Relaxed point defects in Ba3TaAs3O (Pnma)

Each is one defect in a periodic cell, named by the atoms that it adds and removes. Nearby atoms may have rearranged, and its site needn't be the most stable one. Unless it was free, the lattice is the bulk crystal's, which may come from another functional.

Os in place of one Ta atom (As24Ba24O8OsTa7, charge -3, atomic moments summing to 1.3 μB), loosely relaxed in r2SCAN+rVV10:
64
Lattice="6.7468 -11.1126 0 -6.7468 -11.1126 0 0 0 -13.4978" pbc="T T T"
Ta -4.439 -13.878 -12.861
Ta 2.308 -13.903 -12.861
O -2.572 -13.886 -12.793
O 4.175 -13.897 -12.793
As 1.642 -16.057 -11.868
As -5.104 -11.724 -11.87
As 1.633 -11.728 -11.898
As 1.635 -4.938 -11.893
Ba -1.665 -16.17 -11.746
Ba -1.692 -11.613 -11.718
Ba 5.082 -11.613 -11.745
As -1.759 -8.335 -11.687
Ba 1.594 -8.334 -11.74
As 4.976 -8.336 -11.737
Ba -1.691 -5.057 -11.719
Ba 1.632 -19.447 -11.604
As 1.637 -8.334 -8.615
As 1.609 -19.447 -8.492
Ba 1.69 -11.631 -8.487
Ba 1.69 -5.039 -8.486
Ba 1.686 -16.246 -8.41
As -1.747 -16.06 -8.403
As -1.732 -11.734 -8.38
As 5.002 -11.723 -8.401
Ba -5.059 -11.536 -8.41
Ba -1.697 -8.335 -8.365
Ba 4.96 -8.335 -8.437
As -1.732 -4.934 -8.381
O 0.78 -13.905 -7.466
O 0.781 -2.765 -7.465
Ta -1.083 -13.902 -7.389
Ta -1.082 -2.767 -7.389
Os -5.01 -8.333 -6.111
Ta 1.7 -8.334 -6.084
O 3.708 -8.335 -6.073
O -0.287 -8.334 -6.017
As 1.751 -17.274 -5.176
As -4.994 -10.504 -5.174
Ba -1.745 -17.317 -5.094
Ba -1.536 -10.484 -5.058
Ba 5.003 -10.464 -5.093
Ba -1.538 -6.185 -5.058
Ba -4.919 -13.859 -5.002
As -1.582 -13.907 -4.993
Ba 1.827 -13.925 -5.003
As 1.729 -10.695 -5.048
As 1.729 -5.975 -5.047
As -1.582 -2.759 -4.993
Ba 1.722 -17.215 -1.79
As -4.933 -13.865 -1.77
Ba -1.546 -13.886 -1.794
As 1.815 -13.92 -1.77
Ba -5.02 -10.57 -1.791
Ba 1.735 -10.619 -1.785
Ba 1.732 -6.054 -1.784
Ba -1.546 -2.783 -1.794
As -1.598 -17.278 -1.642
As -1.593 -10.494 -1.601
As 5.159 -10.503 -1.642
As -1.6 -6.175 -1.604
O -4.128 -8.335 -0.694
O 2.632 -8.336 -0.743
Ta -2.262 -8.335 -0.596
Ta 4.497 -8.335 -0.647

Os in place of one Ta atom (As24Ba24O8OsTa7, charge -1), loosely relaxed in r2SCAN+rVV10:
64
Lattice="6.7468 -11.1126 0 -6.7468 -11.1126 0 0 0 -13.4978" pbc="T T T"
Ta -4.448 -13.876 -12.867
Ta 2.3 -13.908 -12.866
O -2.583 -13.882 -12.792
O 4.164 -13.899 -12.792
As 1.64 -16.073 -11.872
As -5.106 -11.709 -11.875
As 1.631 -11.741 -11.9
As 1.635 -4.93 -11.896
Ba -1.683 -16.166 -11.753
Ba 5.067 -11.615 -11.753
Ba 1.592 -8.336 -11.758
Ba -1.677 -11.619 -11.723
As -1.758 -8.333 -11.681
As 4.982 -8.333 -11.745
Ba -1.676 -5.049 -11.722
Ba 1.632 -19.449 -11.61
As 1.632 -8.335 -8.614
Ba 1.672 -16.199 -8.511
Ba -5.074 -11.585 -8.515
Ba 1.685 -11.64 -8.508
Ba 1.687 -5.031 -8.507
As 1.609 -19.448 -8.431
As -1.743 -16.058 -8.398
As -1.742 -11.736 -8.367
As 5.004 -11.723 -8.396
Ba -1.671 -8.332 -8.369
Ba 4.943 -8.334 -8.437
As -1.743 -4.93 -8.37
O 0.789 -13.921 -7.466
O 0.79 -2.749 -7.467
Ta -1.078 -13.907 -7.383
Ta -1.077 -2.763 -7.384
Os -5.02 -8.336 -6.069
Ta 1.687 -8.334 -6.095
O 3.693 -8.336 -6.085
O -0.3 -8.333 -6.01
As 1.77 -17.352 -5.173
As -4.979 -10.431 -5.176
Ba -1.789 -17.337 -5.096
As 1.725 -10.7 -5.061
Ba 4.958 -10.444 -5.094
As 1.729 -5.97 -5.061
Ba -4.907 -13.896 -5.002
As -1.565 -13.92 -4.982
Ba 1.84 -13.891 -5.001
Ba -1.482 -10.491 -5.043
Ba -1.482 -6.175 -5.045
As -1.562 -2.744 -4.984
As -4.931 -13.856 -1.778
Ba -1.542 -13.884 -1.78
As 1.814 -13.93 -1.775
Ba 1.728 -10.62 -1.764
Ba 1.728 -6.051 -1.764
Ba -1.54 -2.782 -1.781
As -1.592 -17.276 -1.661
Ba 1.717 -17.211 -1.724
Ba -5.027 -10.574 -1.722
As 5.165 -10.503 -1.661
As -1.608 -10.491 -1.612
As -1.61 -6.178 -1.612
O 2.643 -8.336 -0.745
Ta 4.506 -8.335 -0.66
O -4.128 -8.335 -0.649
Ta -2.257 -8.335 -0.59

Os in place of one Ta atom (As24Ba24O8OsTa7, charge +1, atomic moments summing to 1.4 μB), loosely relaxed in r2SCAN+rVV10:
64
Lattice="6.7468 -11.1126 0 -6.7468 -11.1126 0 0 0 -13.4978" pbc="T T T"
Ta -4.476 -13.883 -12.886
Ta 2.271 -13.899 -12.885
O -2.617 -13.885 -12.778
O 4.131 -13.896 -12.778
As 1.597 -16.072 -11.911
As -5.152 -11.711 -11.911
As 1.59 -11.737 -11.913
As 1.592 -4.935 -11.916
Ba 1.545 -8.336 -11.767
Ba 1.553 -19.45 -11.719
Ba -1.731 -16.16 -11.736
Ba -1.719 -11.628 -11.711
Ba 5.019 -11.621 -11.736
As -1.817 -8.334 -11.68
As 4.947 -8.334 -11.713
Ba -1.718 -5.039 -11.711
Ba 1.638 -16.133 -8.551
Ba -5.11 -11.651 -8.552
As 1.505 -19.45 -8.468
Ba 1.644 -11.622 -8.538
Ba -1.839 -8.333 -8.452
As 1.53 -8.335 -8.541
Ba 4.861 -8.332 -8.492
Ba 1.644 -5.049 -8.539
As -1.782 -16.044 -8.344
As -1.8 -11.715 -8.318
As 4.967 -11.734 -8.341
As -1.801 -4.953 -8.32
O 0.762 -13.885 -7.473
O 0.762 -2.786 -7.473
Ta -1.102 -13.884 -7.365
Ta -1.102 -2.785 -7.366
Os 1.024 -19.448 -6.171
Ta 1.121 -8.334 -6.121
O -0.866 -19.447 -6.043
O -0.739 -8.334 -6.01
As 1.791 -17.453 -5.232
As 1.781 -10.514 -5.157
As -4.952 -10.332 -5.238
As 1.786 -6.158 -5.154
Ba -1.659 -17.197 -4.979
Ba -4.88 -13.907 -5.029
Ba 1.868 -13.88 -5.03
Ba -1.604 -10.603 -4.96
Ba 5.089 -10.585 -4.979
Ba -1.604 -6.064 -4.961
As -1.517 -13.897 -4.942
As -1.516 -2.771 -4.944
As -4.905 -13.87 -1.813
As 1.842 -13.912 -1.813
Ba 1.73 -10.607 -1.762
Ba 1.73 -6.063 -1.761
Ba 1.706 -17.193 -1.736
Ba -1.518 -13.89 -1.728
Ba -5.038 -10.59 -1.737
Ba -1.516 -2.774 -1.729
As -1.597 -17.276 -1.613
As -1.608 -10.495 -1.593
As 5.158 -10.5 -1.613
As -1.609 -6.171 -1.593
O -4.142 -8.334 -0.683
O 2.628 -8.335 -0.721
Ta -2.275 -8.334 -0.604
Ta 4.49 -8.333 -0.634

Os in place of one Ta atom (As24Ba24O8OsTa7, charge +3), loosely relaxed in r2SCAN+rVV10:
64
Lattice="6.7468 -11.1126 0 -6.7468 -11.1126 0 0 0 -13.4978" pbc="T T T"
Ta -4.472 -13.877 -12.909
Ta 2.274 -13.889 -12.907
O -2.617 -13.876 -12.768
O 4.129 -13.888 -12.767
As 1.576 -16.067 -11.947
As -5.169 -11.702 -11.941
As 1.571 -11.738 -11.929
As 1.571 -4.915 -11.935
Ba 1.525 -19.441 -11.793
Ba 1.509 -8.326 -11.8
Ba -1.754 -16.147 -11.718
Ba -1.736 -11.615 -11.695
Ba 4.999 -11.62 -11.715
As -1.865 -8.327 -11.672
As 4.936 -8.328 -11.692
Ba -1.735 -5.037 -11.699
Ba 1.599 -16.073 -8.635
Ba -5.148 -11.685 -8.635
Ba 1.627 -11.602 -8.564
As 1.486 -8.324 -8.565
Ba 1.627 -5.044 -8.566
As 1.482 -19.435 -8.475
Ba -1.817 -8.32 -8.459
Ba 4.777 -8.317 -8.49
As -1.798 -16.036 -8.315
As 4.951 -11.712 -8.31
As -1.87 -4.941 -8.253
As -1.868 -11.697 -8.248
O 0.754 -13.863 -7.499
O 0.753 -2.782 -7.499
Ta -1.105 -13.877 -7.345
Ta -1.106 -2.763 -7.345
Os 1.001 -19.434 -6.229
O -0.854 -19.433 -6.058
Ta 1.115 -8.32 -6.14
O -0.74 -8.321 -5.996
As 1.811 -17.509 -5.308
As -4.942 -10.255 -5.314
As 1.795 -10.491 -5.181
As 1.797 -6.152 -5.175
Ba -4.823 -13.943 -5.065
Ba 1.923 -13.817 -5.066
Ba -1.688 -17.183 -4.973
Ba 5.054 -10.57 -4.968
As -1.451 -13.908 -4.919
Ba -1.537 -10.602 -4.916
Ba -1.536 -6.037 -4.919
As -1.452 -2.728 -4.919
As -4.863 -13.875 -1.841
As 1.884 -13.891 -1.839
Ba 1.744 -10.591 -1.768
Ba 1.745 -6.062 -1.767
Ba 1.742 -17.157 -1.725
Ba -1.475 -13.881 -1.696
Ba -5.005 -10.612 -1.723
Ba -1.473 -2.764 -1.694
As -1.559 -17.284 -1.624
As -1.593 -10.488 -1.584
As 5.192 -10.476 -1.624
As -1.595 -6.163 -1.582
O -4.139 -8.328 -0.708
O 2.65 -8.327 -0.723
Ta -2.274 -8.327 -0.606
Ta 4.51 -8.325 -0.626

Os in place of one Ta atom (As24Ba24O8OsTa7, charge -2, atomic moments summing to 0.8 μB), loosely relaxed in r2SCAN+rVV10:
64
Lattice="6.7468 -11.1126 0 -6.7468 -11.1126 0 0 0 -13.4978" pbc="T T T"
Ta -4.445 -13.872 -12.861
Ta 2.302 -13.911 -12.861
O -2.579 -13.881 -12.795
O 4.168 -13.901 -12.794
As 1.644 -16.069 -11.861
As -5.104 -11.712 -11.862
As 1.633 -11.741 -11.897
As 1.638 -4.927 -11.89
Ba -1.675 -16.165 -11.753
Ba 5.071 -11.617 -11.753
Ba -1.681 -11.617 -11.722
As -1.757 -8.334 -11.685
Ba 1.597 -8.335 -11.744
As 4.983 -8.335 -11.738
Ba -1.679 -5.052 -11.723
Ba 1.637 -19.448 -11.636
As 1.638 -8.335 -8.608
As 1.619 -19.448 -8.475
Ba 1.681 -16.204 -8.476
Ba -5.064 -11.578 -8.475
Ba 1.694 -11.632 -8.484
Ba 1.693 -5.037 -8.483
As -1.739 -16.062 -8.406
As -1.736 -11.735 -8.375
As 5.01 -11.72 -8.405
Ba -1.674 -8.334 -8.361
Ba 4.942 -8.335 -8.429
As -1.739 -4.93 -8.376
O 0.785 -13.915 -7.464
O 0.786 -2.754 -7.463
Ta -1.081 -13.906 -7.389
Ta -1.08 -2.763 -7.389
Os -5.01 -8.335 -6.122
Ta 1.698 -8.334 -6.081
O 3.704 -8.335 -6.069
O -0.287 -8.333 -6.007
Ba -1.761 -17.323 -5.086
As 1.75 -17.331 -5.149
As 1.729 -10.707 -5.058
Ba 4.987 -10.459 -5.085
As -4.999 -10.45 -5.147
As 1.729 -5.961 -5.059
Ba -4.919 -13.852 -4.997
As -1.582 -13.912 -4.995
Ba 1.828 -13.93 -4.997
Ba -1.519 -10.483 -5.05
Ba -1.52 -6.185 -5.05
As -1.581 -2.754 -4.995
Ba 1.72 -17.214 -1.773
As -4.941 -13.858 -1.768
Ba -1.55 -13.886 -1.794
As 1.808 -13.928 -1.767
Ba -5.022 -10.57 -1.772
Ba 1.732 -10.619 -1.783
Ba 1.729 -6.054 -1.782
Ba -1.55 -2.783 -1.794
As -1.597 -17.279 -1.646
As -1.597 -10.491 -1.605
As 5.161 -10.503 -1.645
As -1.603 -6.177 -1.608
O -4.127 -8.335 -0.683
O 2.635 -8.337 -0.739
Ta 4.499 -8.336 -0.65
Ta -2.257 -8.334 -0.596

Os in place of one Ta atom (As24Ba24O8OsTa7, atomic moments summing to 0.7 μB), loosely relaxed in r2SCAN+rVV10:
64
Lattice="6.7468 -11.1126 0 -6.7468 -11.1126 0 0 0 -13.4978" pbc="T T T"
Ta -4.472 -13.886 -12.886
Ta 2.274 -13.897 -12.886
O -2.611 -13.888 -12.78
O 4.136 -13.894 -12.78
As 1.598 -16.061 -11.905
As -5.152 -11.724 -11.903
As 1.591 -11.734 -11.915
As 1.596 -4.939 -11.916
Ba 1.536 -8.336 -11.768
Ba 1.571 -19.451 -11.663
Ba -1.724 -16.164 -11.73
Ba -1.721 -11.623 -11.719
Ba 5.024 -11.618 -11.731
As -1.811 -8.336 -11.678
As 4.926 -8.335 -11.722
Ba -1.719 -5.046 -11.72
As 1.523 -19.445 -8.496
Ba 1.622 -16.184 -8.518
Ba -5.109 -11.6 -8.511
Ba 1.656 -11.622 -8.529
As 1.544 -8.337 -8.539
Ba 4.947 -8.329 -8.462
Ba 1.655 -5.05 -8.528
As -1.792 -16.036 -8.356
As 4.965 -11.742 -8.358
Ba -1.86 -8.337 -8.446
As -1.781 -11.72 -8.331
As -1.789 -4.949 -8.33
O 0.772 -13.891 -7.481
O 0.772 -2.78 -7.482
Ta -1.091 -13.889 -7.375
Ta -1.092 -2.78 -7.376
Os 1.017 -19.436 -6.173
Ta 1.123 -8.334 -6.121
O -0.888 -19.455 -6.008
O -0.738 -8.335 -6.011
As 1.778 -17.412 -5.224
As 1.777 -10.516 -5.158
As -4.983 -10.364 -5.232
As 1.787 -6.156 -5.154
Ba -1.641 -17.195 -4.992
Ba -4.887 -13.863 -5.035
As -1.528 -13.879 -4.954
Ba 1.857 -13.914 -5.033
Ba -1.642 -10.588 -4.96
Ba 5.091 -10.594 -4.992
Ba -1.628 -6.079 -4.957
As -1.526 -2.787 -4.954
Ba 1.723 -17.203 -1.754
As -4.908 -13.87 -1.813
As 1.839 -13.91 -1.813
Ba -5.026 -10.577 -1.754
Ba 1.721 -10.606 -1.78
Ba 1.722 -6.062 -1.777
Ba -1.523 -13.882 -1.738
Ba -1.521 -2.784 -1.737
As -1.601 -17.272 -1.611
As -1.601 -10.492 -1.587
As 5.148 -10.508 -1.607
As -1.601 -6.174 -1.587
O -4.144 -8.333 -0.67
O 2.613 -8.335 -0.731
Ta -2.278 -8.334 -0.596
Ta 4.477 -8.334 -0.638

Os in place of one Ta atom (As48Ba48O16OsTa15, charge +2, atomic moments summing to 0.7 μB), relaxed in r2SCAN+rVV10:
128
Lattice="13.4936 11.1126 0 13.4936 -11.1126 0 0 11.1126 -13.4978" pbc="T T T"
Ta 9.013 8.339 -12.874
Ta 15.762 8.329 -12.882
Ta 22.505 8.331 -12.875
Ta 15.761 19.452 -12.881
O 4.127 8.336 -12.759
O 10.875 8.342 -12.765
O 17.622 8.332 -12.76
O 10.874 19.443 -12.768
As 8.332 6.176 -11.904
As 15.079 6.158 -11.924
As 21.831 6.168 -11.9
As 1.584 10.507 -11.915
As 8.333 10.5 -11.897
As 15.079 10.489 -11.906
As 21.817 10.49 -11.902
As 15.073 17.292 -11.906
Ba 15.011 2.777 -11.775
Ba 8.264 13.891 -11.782
Ba 21.749 13.89 -11.769
As 11.656 2.777 -11.682
As 18.378 2.779 -11.657
Ba 5.022 6.066 -11.699
Ba 11.751 6.064 -11.719
Ba 18.521 6.067 -11.7
Ba 5.026 10.602 -11.697
Ba 11.756 10.606 -11.701
Ba 18.513 10.602 -11.697
Ba 25.242 10.605 -11.72
As 11.658 13.893 -11.702
Ba 15.01 13.891 -11.745
As 18.396 13.89 -11.685
Ba 11.755 17.179 -11.702
Ba 15.116 -0.556 -8.596
As 8.244 2.781 -8.55
Ba 15.115 6.109 -8.601
Ba 11.557 2.778 -8.478
As 14.982 2.775 -8.481
As 21.771 2.78 -8.546
Ba 1.633 6.052 -8.53
Ba 8.374 6.081 -8.528
Ba 21.882 6.065 -8.527
Ba 8.388 10.606 -8.526
Ba 15.126 10.616 -8.529
Ba 21.866 10.59 -8.526
Ba 11.63 13.892 -8.464
As 15.006 13.891 -8.535
Ba 18.367 13.891 -8.456
Ba 18.421 2.779 -8.449
As 11.712 -0.606 -8.326
As 18.409 6.136 -8.271
As 4.939 6.195 -8.313
As 11.712 6.159 -8.323
As 25.186 6.187 -8.311
As 4.916 10.533 -8.269
As 11.694 10.482 -8.315
As 18.432 10.475 -8.308
O 14.258 -2.774 -7.476
O 14.259 8.328 -7.477
O 20.976 8.317 -7.461
O 7.483 8.351 -7.461
Ta 12.393 -2.767 -7.354
Ta 12.394 8.322 -7.357
Ta 5.623 8.349 -7.336
Ta 19.117 8.319 -7.334
Os 14.505 2.773 -6.203
Ta 7.838 2.779 -6.128
Ta 21.361 2.779 -6.124
Ta 14.585 13.891 -6.117
O 5.978 2.779 -6.011
O 12.629 2.776 -6.037
O 19.499 2.78 -6.004
O 12.723 13.892 -6.01
As 15.273 0.809 -5.281
As 15.28 4.732 -5.279
As 8.519 0.612 -5.162
As 22.028 0.613 -5.152
As 1.779 4.944 -5.158
As 8.52 4.943 -5.161
As 15.269 11.724 -5.157
As 22.03 4.942 -5.147
Ba 8.614 -2.778 -5.021
Ba 15.368 -2.85 -5.041
Ba 11.781 0.531 -4.986
Ba 11.784 5.022 -4.984
Ba 8.614 8.333 -5.021
Ba 15.367 8.404 -5.042
Ba 11.844 11.614 -4.956
As 12 -2.748 -4.928
Ba 5.094 0.51 -4.944
Ba 18.675 0.511 -4.929
Ba 5.095 5.048 -4.946
Ba 18.678 5.048 -4.927
Ba 25.338 5.054 -4.948
As 5.22 8.345 -4.914
As 12 8.301 -4.932
As 18.713 8.323 -4.913
Ba 15.211 -6.071 -1.777
As 8.597 -2.774 -1.8
As 15.347 -2.772 -1.811
Ba 1.717 0.514 -1.776
Ba 8.463 0.511 -1.77
Ba 21.965 0.508 -1.756
Ba 8.465 5.048 -1.77
Ba 21.967 5.051 -1.754
As 8.596 8.335 -1.801
As 15.348 8.327 -1.81
Ba 5.248 -2.77 -1.692
Ba 11.978 -2.777 -1.706
Ba 18.741 -2.786 -1.694
Ba 15.216 0.496 -1.7
Ba 15.219 5.06 -1.7
Ba 11.978 8.337 -1.709
As 11.896 -6.168 -1.572
As 5.149 0.62 -1.555
As 11.914 0.623 -1.616
As 18.628 0.615 -1.584
As 25.39 0.618 -1.586
As 5.15 4.934 -1.561
As 11.919 4.936 -1.614
As 18.631 4.94 -1.584
O 16.092 -8.335 -0.692
O 9.373 2.78 -0.726
O 16.095 2.778 -0.699
O 22.854 2.779 -0.708
Ta 11.223 -8.334 -0.608
Ta 4.464 2.778 -0.587
Ta 11.235 2.78 -0.627
Ta 17.961 2.777 -0.604
